Relaxed structures from a DFT study of C on N's site at the coherent twin boundary through the cations on (111) in TiN (Fm-3m)

They can include metastable forms and reference structures, such as a clean host or a free molecule. Learned potentials proposed many of the starting structures, and made any amorphous part.

A guest at one site (CN125Ti126), relaxed in r2SCAN:
252
Lattice="8.9782 0 0 -4.4891 7.7754 0 0 0 34.3876" pbc="T T T"
Ti 1.497 0.864 1.15
Ti 4.489 0.863 1.151
Ti 7.482 0.864 1.15
Ti 0 3.454 1.156
Ti 2.992 3.456 1.151
Ti 5.986 3.456 1.151
Ti -1.498 6.048 1.156
Ti 1.498 6.048 1.156
Ti 4.489 6.047 1.15
N 0 1.727 2.368
N 2.991 1.727 2.368
N 5.987 1.727 2.368
N -1.498 4.319 2.365
N 1.498 4.319 2.365
N 4.489 4.321 2.368
N -2.994 6.912 2.368
N 0 6.913 2.365
N 2.994 6.912 2.368
Ti 0 0 3.579
Ti -1.496 2.598 3.58
Ti 1.496 2.598 3.58
Ti 4.489 2.592 3.579
Ti -2.987 5.181 3.58
Ti 0 5.184 3.56
Ti 2.987 5.181 3.58
Ti -1.491 7.772 3.58
Ti 1.491 7.772 3.58
N 1.498 0.865 4.817
N 4.489 0.865 4.819
N 7.48 0.865 4.817
N 0 3.459 4.815
N 2.994 3.455 4.819
N 5.985 3.455 4.819
N -1.493 6.046 4.815
N 1.493 6.046 4.815
N 4.489 6.046 4.817
Ti 2.995 1.729 6.038
Ti 5.983 1.729 6.038
Ti -1.496 4.32 6.037
Ti 1.496 4.32 6.037
Ti 4.489 4.317 6.038
Ti 0 6.911 6.037
Ti 0 1.708 6.069
Ti -3.01 6.921 6.069
Ti 3.01 6.921 6.069
N 3.004 0 7.23
N 5.974 0 7.23
N -1.502 2.601 7.23
N 1.502 2.601 7.23
N 4.489 2.592 7.228
N -2.988 5.174 7.23
N 0 5.184 7.229
N 2.988 5.174 7.23
C 0 0 7.253
Ti 1.514 0.874 8.515
Ti 4.489 0.865 8.525
Ti 7.465 0.874 8.515
Ti 0 3.463 8.525
Ti 2.993 3.455 8.525
Ti 5.985 3.455 8.525
Ti -1.491 6.044 8.525
Ti 1.491 6.044 8.525
Ti 4.489 6.028 8.515
N 0 0 9.832
N -1.493 2.598 9.822
N 1.493 2.598 9.822
N 4.489 2.592 9.82
N -2.985 5.183 9.822
N 0 5.184 9.819
N 2.985 5.183 9.822
N -1.493 7.769 9.822
N 1.493 7.769 9.822
Ti 0 1.727 11.007
Ti 2.992 1.728 11.008
Ti 5.986 1.728 11.008
Ti -1.496 4.32 11.01
Ti 1.496 4.32 11.01
Ti 4.489 4.32 11.008
Ti -2.993 6.912 11.007
Ti 0 6.911 11.01
Ti 2.993 6.912 11.007
N 1.497 0.864 12.228
N 4.489 0.864 12.228
N 7.482 0.864 12.228
N 0 3.455 12.23
N 2.993 3.456 12.228
N 5.985 3.456 12.228
N -1.497 6.048 12.23
N 1.497 6.048 12.23
N 4.489 6.047 12.228
Ti 0 0 13.464
Ti 2.992 0 13.466
Ti 5.986 0 13.466
Ti -1.496 2.591 13.466
Ti 1.496 2.591 13.466
Ti 4.489 2.592 13.467
Ti -2.993 5.184 13.466
Ti 0 5.184 13.469
Ti 2.993 5.184 13.466
N 0 1.728 14.681
N 2.993 1.728 14.681
N 5.985 1.728 14.681
N -1.497 4.32 14.681
N 1.497 4.32 14.681
N 4.489 4.319 14.681
N -2.993 6.911 14.681
N 0 6.912 14.681
N 2.993 6.911 14.681
Ti 1.497 0.864 15.897
Ti 4.489 0.864 15.897
Ti 7.482 0.864 15.897
Ti 0 3.456 15.898
Ti 2.993 3.456 15.897
Ti 5.986 3.456 15.897
Ti -1.496 6.047 15.898
Ti 1.496 6.047 15.898
Ti 4.489 6.047 15.897
N 0 0 17.122
N 2.993 0 17.122
N 5.986 0 17.122
N -1.496 2.592 17.122
N 1.496 2.592 17.122
N 4.489 2.592 17.122
N -2.993 5.184 17.122
N 0 5.184 17.122
N 2.993 5.184 17.122
Ti 0 1.728 18.347
Ti 2.993 1.728 18.347
Ti 5.986 1.728 18.347
Ti -1.496 4.32 18.346
Ti 1.496 4.32 18.346
Ti 4.489 4.32 18.347
Ti -2.993 6.911 18.347
Ti 0 6.911 18.346
Ti 2.993 6.911 18.347
N 1.496 0.864 19.563
N 4.489 0.864 19.563
N 7.482 0.864 19.563
N 0 3.456 19.563
N 2.993 3.456 19.563
N 5.986 3.456 19.563
N -1.496 6.047 19.563
N 1.496 6.047 19.563
N 4.489 6.048 19.563
Ti 0 0 20.777
Ti 2.993 0 20.777
Ti 5.986 0 20.777
Ti -1.496 2.592 20.777
Ti 1.496 2.592 20.777
Ti 4.489 2.592 20.777
Ti -2.993 5.184 20.777
Ti 0 5.184 20.778
Ti 2.993 5.184 20.777
N 0 1.728 22.015
N 2.993 1.728 22.015
N 5.986 1.728 22.015
N -1.496 4.32 22.015
N 1.496 4.32 22.015
N 4.489 4.32 22.015
N -2.993 6.911 22.015
N 0 6.911 22.015
N 2.993 6.911 22.015
Ti 1.496 0.864 23.235
Ti 4.489 0.864 23.234
Ti 7.482 0.864 23.235
Ti 0 3.456 23.235
Ti 2.993 3.456 23.234
Ti 5.985 3.456 23.234
Ti -1.496 6.047 23.235
Ti 1.496 6.047 23.235
Ti 4.489 6.048 23.235
N 0 0 24.424
N 2.993 0 24.424
N 5.985 0 24.424
N -1.497 2.592 24.424
N 1.497 2.592 24.424
N 4.489 2.592 24.424
N -2.993 5.183 24.424
N 0 5.184 24.424
N 2.993 5.183 24.424
Ti 0 1.728 25.719
Ti 2.993 1.728 25.718
Ti 5.985 1.728 25.718
Ti -1.496 4.32 25.718
Ti 1.496 4.32 25.718
Ti 4.489 4.32 25.718
Ti -2.993 6.911 25.719
Ti 0 6.912 25.718
Ti 2.993 6.911 25.719
N 0 0 27.012
N 2.993 0 27.012
N 5.986 0 27.012
N -1.496 2.592 27.012
N 1.496 2.592 27.012
N 4.489 2.592 27.012
N -2.993 5.184 27.012
N 0 5.184 27.012
N 2.993 5.184 27.012
Ti 1.496 0.864 28.2
Ti 4.489 0.864 28.2
Ti 7.482 0.864 28.2
Ti 0 3.456 28.2
Ti 2.993 3.456 28.2
Ti 5.986 3.456 28.2
Ti -1.496 6.047 28.2
Ti 1.496 6.047 28.2
Ti 4.489 6.047 28.2
N 0 1.727 29.42
N 2.993 1.728 29.42
N 5.986 1.728 29.42
N -1.497 4.32 29.42
N 1.497 4.32 29.42
N 4.489 4.32 29.42
N -2.993 6.912 29.42
N 0 6.912 29.42
N 2.993 6.912 29.42
Ti 0 0 30.661
Ti -1.495 2.592 30.659
Ti 1.495 2.592 30.659
Ti 4.489 2.592 30.661
Ti -2.992 5.184 30.659
Ti 0 5.184 30.658
Ti 2.992 5.184 30.659
Ti -1.497 7.774 30.659
Ti 1.497 7.774 30.659
N 1.497 0.864 31.873
N 4.489 0.864 31.872
N 7.481 0.864 31.873
N 0 3.456 31.873
N 2.993 3.456 31.872
N 5.985 3.456 31.872
N -1.496 6.047 31.873
N 1.496 6.047 31.873
N 4.489 6.047 31.873
Ti 0 1.727 33.089
Ti 2.993 1.728 33.088
Ti 5.985 1.728 33.088
Ti -1.498 4.319 33.086
Ti 1.498 4.319 33.086
Ti 4.489 4.319 33.088
Ti -2.994 6.912 33.089
Ti 0 6.913 33.086
Ti 2.994 6.912 33.089
N 0 0 34.315
N 2.993 0 34.313
N 5.986 0 34.313
N -1.496 2.592 34.313
N 1.496 2.592 34.313
N 4.489 2.592 34.313
N -2.992 5.184 34.313
N 0 5.184 34.313
N 2.992 5.184 34.313

A guest at one site (CN125Ti126), relaxed in r2SCAN:
252
Lattice="8.9782 0 0 -4.4891 7.7754 0 0 0 34.3876" pbc="T T T"
Ti 1.496 0.864 1.141
Ti 5.985 3.456 1.145
Ti 1.496 6.048 1.128
Ti 4.493 0.861 1.152
Ti 7.478 0.861 1.152
Ti 0 3.461 1.152
Ti 2.992 3.461 1.152
Ti -1.492 6.045 1.152
Ti 4.485 6.045 1.152
N -0.003 1.73 2.361
N 2.996 1.73 2.361
N 5.985 1.729 2.368
N -1.497 4.319 2.368
N 1.496 4.325 2.363
N 4.49 4.319 2.368
N -2.993 6.908 2.361
N 0.004 6.909 2.363
N 2.988 6.909 2.363
Ti 0.015 0.009 3.59
Ti 2.978 0.009 3.59
Ti 1.496 2.575 3.59
Ti 4.494 2.595 3.581
Ti 7.477 2.595 3.581
Ti 0.007 5.187 3.576
Ti 2.986 5.187 3.576
Ti 5.985 5.178 3.581
Ti 1.496 7.768 3.576
C 1.496 0.864 4.817
N 4.498 0.863 4.82
N 7.473 0.863 4.82
N -0.004 3.464 4.82
N 2.997 3.464 4.82
N 5.985 3.456 4.824
N -1.491 6.04 4.82
N 1.496 6.048 4.822
N 4.484 6.04 4.82
Ti 0.017 1.718 6.032
Ti 2.976 1.718 6.032
Ti 1.496 4.322 6.044
Ti -2.993 6.931 6.032
Ti 0.002 6.91 6.044
Ti 2.99 6.91 6.044
Ti 5.985 1.735 6.052
Ti -1.502 4.316 6.052
Ti 4.495 4.316 6.052
N 5.985 0 7.232
N 1.496 2.597 7.238
N 4.494 2.595 7.237
N 7.477 2.595 7.237
N 0 5.184 7.232
N 2.993 5.184 7.232
N 5.985 5.178 7.237
N -1.492 7.773 7.238
N 4.485 7.773 7.238
Ti 1.496 0.864 8.532
Ti 4.49 0.865 8.527
Ti 7.481 0.865 8.527
Ti -0.002 3.456 8.527
Ti 2.995 3.456 8.527
Ti 5.985 3.456 8.538
Ti -1.497 6.046 8.527
Ti 1.496 6.048 8.528
Ti 4.49 6.046 8.527
N 2.994 -0.001 9.822
N 5.985 0 9.822
N 8.977 -0.001 9.822
N -1.496 2.591 9.824
N 1.496 2.593 9.822
N 4.488 2.591 9.824
N -2.993 5.184 9.824
N 0 5.183 9.822
N 2.993 5.183 9.822
Ti 0 1.728 11.009
Ti 2.993 1.728 11.009
Ti 5.985 1.727 11.01
Ti -1.495 4.32 11.01
Ti 1.496 4.318 11.008
Ti 4.488 4.32 11.01
Ti -2.993 6.912 11.009
Ti -0.001 6.912 11.008
Ti 2.994 6.912 11.008
N 1.496 0.864 12.23
N 4.489 0.864 12.23
N 7.482 0.864 12.23
N 0 3.456 12.23
N 2.993 3.456 12.23
N 5.985 3.456 12.229
N -1.496 6.047 12.23
N 1.496 6.048 12.229
N 4.489 6.047 12.23
Ti 0 0 13.468
Ti 2.993 0 13.468
Ti 5.985 0 13.469
Ti -1.496 2.592 13.469
Ti 1.496 2.592 13.468
Ti 4.489 2.592 13.469
Ti -2.993 5.184 13.469
Ti 0 5.184 13.469
Ti 2.992 5.184 13.469
N 0 1.728 14.682
N 2.993 1.728 14.682
N 5.985 1.728 14.682
N -1.496 4.32 14.682
N 1.496 4.32 14.682
N 4.489 4.32 14.682
N -2.993 6.912 14.682
N 0 6.912 14.682
N 2.993 6.912 14.682
Ti 1.496 0.864 15.897
Ti 4.489 0.864 15.897
Ti 7.482 0.864 15.897
Ti 0 3.456 15.897
Ti 2.993 3.456 15.897
Ti 5.985 3.456 15.898
Ti -1.496 6.047 15.897
Ti 1.496 6.048 15.897
Ti 4.489 6.047 15.897
N 0 0 17.122
N 2.993 0 17.122
N 5.985 0 17.123
N -1.496 2.592 17.122
N 1.496 2.592 17.122
N 4.489 2.592 17.122
N -2.993 5.184 17.122
N 0 5.184 17.123
N 2.993 5.184 17.123
Ti 0 1.728 18.347
Ti 2.993 1.728 18.347
Ti 5.985 1.728 18.347
Ti -1.497 4.319 18.347
Ti 1.496 4.32 18.347
Ti 4.489 4.319 18.347
Ti -2.993 6.912 18.347
Ti 0 6.911 18.347
Ti 2.993 6.911 18.347
N 1.496 0.864 19.563
N 4.489 0.864 19.563
N 7.482 0.864 19.563
N 0 3.456 19.563
N 2.993 3.456 19.563
N 5.985 3.456 19.563
N -1.496 6.047 19.563
N 1.496 6.048 19.563
N 4.489 6.047 19.563
Ti 0 0 20.777
Ti 2.993 0 20.777
Ti 5.985 0 20.777
Ti -1.496 2.592 20.777
Ti 1.496 2.592 20.777
Ti 4.489 2.592 20.777
Ti -2.993 5.184 20.777
Ti 0 5.184 20.777
Ti 2.993 5.184 20.777
N 0 1.728 22.015
N 2.993 1.728 22.015
N 5.985 1.728 22.015
N -1.496 4.32 22.015
N 1.496 4.32 22.015
N 4.489 4.32 22.015
N -2.993 6.911 22.015
N 0 6.911 22.015
N 2.993 6.911 22.015
Ti 1.496 0.864 23.234
Ti 4.489 0.864 23.235
Ti 7.482 0.864 23.235
Ti 0 3.456 23.235
Ti 2.993 3.456 23.235
Ti 5.985 3.456 23.235
Ti -1.496 6.048 23.235
Ti 1.496 6.048 23.235
Ti 4.489 6.048 23.235
N 0 0 24.423
N 2.993 0 24.423
N 5.985 0 24.423
N -1.496 2.592 24.423
N 1.496 2.592 24.423
N 4.489 2.592 24.423
N -2.993 5.184 24.423
N 0 5.184 24.423
N 2.993 5.184 24.423
Ti 0 1.728 25.717
Ti 2.993 1.728 25.717
Ti 5.985 1.728 25.717
Ti -1.497 4.32 25.717
Ti 1.496 4.32 25.717
Ti 4.489 4.32 25.717
Ti -2.993 6.911 25.717
Ti 0 6.911 25.717
Ti 2.992 6.911 25.717
N 0 0 27.011
N 2.993 0 27.011
N 5.985 0 27.011
N -1.496 2.592 27.011
N 1.496 2.592 27.011
N 4.489 2.592 27.011
N -2.993 5.184 27.011
N 0 5.183 27.011
N 2.993 5.183 27.011
Ti 1.496 0.864 28.201
Ti 4.489 0.864 28.199
Ti 7.482 0.864 28.199
Ti 0 3.456 28.199
Ti 2.992 3.456 28.199
Ti 5.985 3.456 28.202
Ti -1.496 6.048 28.199
Ti 1.496 6.048 28.2
Ti 4.489 6.048 28.199
N -0.001 1.728 29.419
N 2.993 1.728 29.419
N 5.985 1.728 29.419
N -1.496 4.32 29.419
N 1.496 4.32 29.419
N 4.489 4.32 29.419
N -2.993 6.911 29.419
N 0 6.911 29.419
N 2.993 6.911 29.419
Ti 0 0 30.657
Ti 2.992 0 30.657
Ti 5.985 0.002 30.657
Ti -1.496 2.592 30.658
Ti 1.496 2.591 30.657
Ti 4.489 2.592 30.658
Ti -2.993 5.183 30.658
Ti -0.002 5.183 30.657
Ti 2.994 5.183 30.657
N 1.496 0.864 31.873
N 4.489 0.863 31.87
N 7.482 0.863 31.87
N 0.001 3.456 31.87
N 2.992 3.456 31.87
N 5.985 3.456 31.871
N -1.496 6.048 31.87
N 1.496 6.048 31.871
N 4.489 6.048 31.87
Ti -0.002 1.729 33.086
Ti 2.995 1.729 33.086
Ti 5.985 1.727 33.086
Ti -1.495 4.32 33.086
Ti 1.496 4.318 33.089
Ti 4.488 4.32 33.086
Ti -2.993 6.909 33.086
Ti -0.002 6.912 33.089
Ti 2.994 6.912 33.089
N 0 0 34.312
N 2.992 0 34.312
N 5.985 0.003 34.309
N -1.495 2.591 34.313
N 1.496 2.591 34.312
N 4.488 2.591 34.313
N -2.993 5.185 34.313
N -0.002 5.182 34.309
N 2.995 5.182 34.309

A guest at one site (CN125Ti126), relaxed in r2SCAN:
252
Lattice="8.9782 0 0 -4.4891 7.7754 0 0 0 34.3876" pbc="T T T"
Ti 7.482 0.857 1.146
Ti 1.502 6.051 1.146
Ti 4.483 6.051 1.146
Ti 1.511 0.872 1.162
Ti 4.475 0.872 1.162
Ti 2.993 3.439 1.162
Ti -0.006 3.459 1.15
Ti 5.991 3.459 1.15
Ti -1.496 6.041 1.15
N -0.007 1.728 2.369
C 2.993 1.728 2.369
N 5.993 1.728 2.369
N -1.496 4.32 2.368
N 1.493 4.326 2.369
N 4.493 4.326 2.369
N -2.996 6.905 2.369
N 0.003 6.905 2.369
N 2.993 6.911 2.366
Ti 2.993 0.016 3.575
Ti -1.496 2.599 3.587
Ti 1.511 2.584 3.575
Ti 4.475 2.584 3.575
Ti -2.986 5.18 3.587
Ti -0.007 5.18 3.587
Ti 2.993 5.192 3.584
Ti 1.504 7.771 3.584
Ti 4.482 7.771 3.584
N 1.493 0.862 4.828
N 4.492 0.862 4.828
N 7.482 0.864 4.822
N -0.006 3.459 4.828
N 2.993 3.459 4.828
N 5.991 3.459 4.828
N -1.496 6.041 4.828
N 1.497 6.048 4.822
N 4.489 6.048 4.822
Ti -0.003 1.729 6.042
Ti 5.988 1.729 6.042
Ti 1.494 4.322 6.042
Ti 4.491 4.322 6.042
Ti -2.993 6.909 6.042
Ti 0.001 6.909 6.042
Ti 2.993 6.911 6.048
Ti 2.993 1.728 6.055
Ti -1.496 4.32 6.069
N 0 0 7.231
N 2.993 0 7.232
N 5.985 0 7.231
N 1.497 2.592 7.232
N 4.489 2.592 7.232
N 7.482 2.59 7.235
N 0.001 5.184 7.235
N 2.993 5.183 7.231
N 5.984 5.184 7.235
Ti 1.495 0.863 8.526
Ti 4.491 0.863 8.526
Ti 7.482 0.864 8.526
Ti 0.003 3.454 8.525
Ti 2.993 3.457 8.526
Ti 5.983 3.454 8.525
Ti 1.496 6.047 8.526
Ti 4.489 6.047 8.526
Ti -1.496 6.051 8.525
N 0 0 9.82
N 2.993 0.001 9.821
N 5.985 0 9.82
N -1.496 2.593 9.821
N 1.497 2.591 9.821
N 4.488 2.591 9.821
N -2.992 5.183 9.821
N -0.001 5.183 9.821
N 2.993 5.183 9.82
Ti 0 1.728 11.012
Ti 2.993 1.728 11.008
Ti 5.986 1.728 11.012
Ti -1.496 4.32 11.009
Ti 1.496 4.32 11.012
Ti 4.489 4.32 11.012
Ti -2.993 6.911 11.012
Ti 0 6.911 11.012
Ti 2.993 6.911 11.007
N 1.497 0.864 12.229
N 4.489 0.864 12.229
N 7.482 0.864 12.229
N 0 3.456 12.229
N 2.993 3.455 12.229
N 5.986 3.456 12.229
N -1.496 6.047 12.229
N 1.497 6.048 12.229
N 4.489 6.048 12.229
Ti 2.993 0 13.467
Ti 5.986 0 13.467
Ti 8.977 0 13.467
Ti -1.496 2.593 13.467
Ti 1.497 2.592 13.467
Ti 4.489 2.592 13.467
Ti -2.992 5.183 13.467
Ti -0.001 5.183 13.467
Ti 2.993 5.184 13.467
N 0 1.728 14.681
N 2.993 1.728 14.682
N 5.986 1.728 14.681
N -1.496 4.32 14.682
N 1.496 4.32 14.681
N 4.489 4.32 14.681
N -2.993 6.911 14.681
N 0 6.911 14.681
N 2.993 6.911 14.682
Ti 1.496 0.864 15.898
Ti 4.489 0.864 15.898
Ti 7.482 0.864 15.897
Ti 0 3.456 15.898
Ti 2.993 3.456 15.898
Ti 5.985 3.456 15.898
Ti -1.496 6.048 15.898
Ti 1.496 6.047 15.897
Ti 4.489 6.047 15.897
N 0 0 17.122
N 2.993 0 17.122
N 5.985 0 17.122
N -1.496 2.592 17.122
N 1.496 2.592 17.122
N 4.489 2.592 17.122
N -2.993 5.184 17.122
N 0 5.184 17.122
N 2.993 5.184 17.122
Ti 0 1.728 18.346
Ti 2.993 1.728 18.346
Ti 5.985 1.728 18.346
Ti -1.496 4.32 18.346
Ti 1.496 4.32 18.346
Ti 4.489 4.32 18.346
Ti -2.993 6.912 18.346
Ti 0 6.912 18.346
Ti 2.993 6.911 18.346
N 1.496 0.864 19.563
N 4.489 0.864 19.563
N 7.482 0.864 19.563
N 0 3.456 19.562
N 2.993 3.456 19.563
N 5.985 3.456 19.562
N -1.496 6.048 19.562
N 1.496 6.047 19.563
N 4.489 6.047 19.563
Ti 0 0 20.777
Ti 2.993 0 20.777
Ti 5.986 0 20.777
Ti -1.496 2.592 20.777
Ti 1.496 2.592 20.777
Ti 4.489 2.592 20.777
Ti -2.993 5.184 20.777
Ti 0 5.184 20.777
Ti 2.993 5.184 20.777
N 0 1.728 22.014
N 2.993 1.728 22.014
N 5.985 1.728 22.014
N -1.496 4.32 22.014
N 1.496 4.32 22.014
N 4.489 4.32 22.014
N -2.993 6.911 22.014
N 0 6.911 22.014
N 2.993 6.911 22.014
Ti 1.497 0.864 23.234
Ti 4.489 0.864 23.234
Ti 7.482 0.864 23.234
Ti 0 3.456 23.234
Ti 2.993 3.455 23.234
Ti 5.986 3.456 23.234
Ti -1.496 6.047 23.234
Ti 1.496 6.048 23.234
Ti 4.489 6.048 23.234
N 0 0 24.423
N 2.993 0 24.423
N 5.986 0 24.423
N -1.496 2.592 24.423
N 1.496 2.592 24.423
N 4.489 2.592 24.423
N -2.993 5.184 24.423
N 0 5.184 24.423
N 2.993 5.184 24.423
Ti 0 1.728 25.717
Ti 2.993 1.728 25.717
Ti 5.985 1.728 25.717
Ti -1.496 4.32 25.718
Ti 1.497 4.32 25.717
Ti 4.489 4.32 25.717
Ti -2.993 6.912 25.717
Ti 0 6.912 25.717
Ti 2.993 6.911 25.718
N 0 0 27.011
N 2.993 0 27.011
N 5.986 0 27.011
N -1.496 2.592 27.01
N 1.496 2.592 27.011
N 4.489 2.592 27.011
N -2.993 5.184 27.01
N 0 5.184 27.01
N 2.993 5.184 27.011
Ti 1.496 0.864 28.198
Ti 4.489 0.864 28.198
Ti 7.482 0.866 28.197
Ti 0 3.456 28.199
Ti 2.993 3.456 28.198
Ti 5.985 3.456 28.199
Ti -1.496 6.048 28.199
Ti 1.494 6.046 28.197
Ti 4.491 6.046 28.197
N 0 1.727 29.418
N 2.993 1.728 29.421
N 5.986 1.727 29.418
N -1.496 4.32 29.419
N 1.497 4.32 29.418
N 4.489 4.32 29.418
N -2.993 6.912 29.418
N 0 6.912 29.418
N 2.993 6.911 29.419
Ti 0.003 0.002 30.66
Ti 5.983 0.002 30.66
Ti -1.496 2.591 30.657
Ti 1.494 2.593 30.657
Ti 4.491 2.593 30.657
Ti -2.994 5.184 30.657
Ti 0.001 5.184 30.657
Ti 2.993 5.18 30.66
Ti -1.496 7.773 30.657
N 1.496 0.864 31.871
N 4.489 0.864 31.871
N 7.482 0.866 31.868
N 0.001 3.455 31.872
N 2.993 3.456 31.871
N 5.984 3.455 31.872
N -1.496 6.049 31.872
N 1.494 6.046 31.868
N 4.491 6.046 31.868
Ti -0.004 1.725 33.088
Ti 2.993 1.728 33.078
Ti 5.99 1.725 33.088
Ti -1.496 4.32 33.083
Ti 1.497 4.325 33.088
Ti 4.489 4.325 33.088
Ti -2.997 6.909 33.088
Ti 0.004 6.909 33.088
Ti 2.993 6.911 33.066
N -1.496 2.592 34.313
N 1.493 2.594 34.307
N 4.493 2.594 34.307
N -2.993 5.184 34.313
N 0 5.184 34.313
N 2.993 5.188 34.308
N -1.496 7.771 34.307
N 1.501 7.773 34.308
N 4.485 7.773 34.308
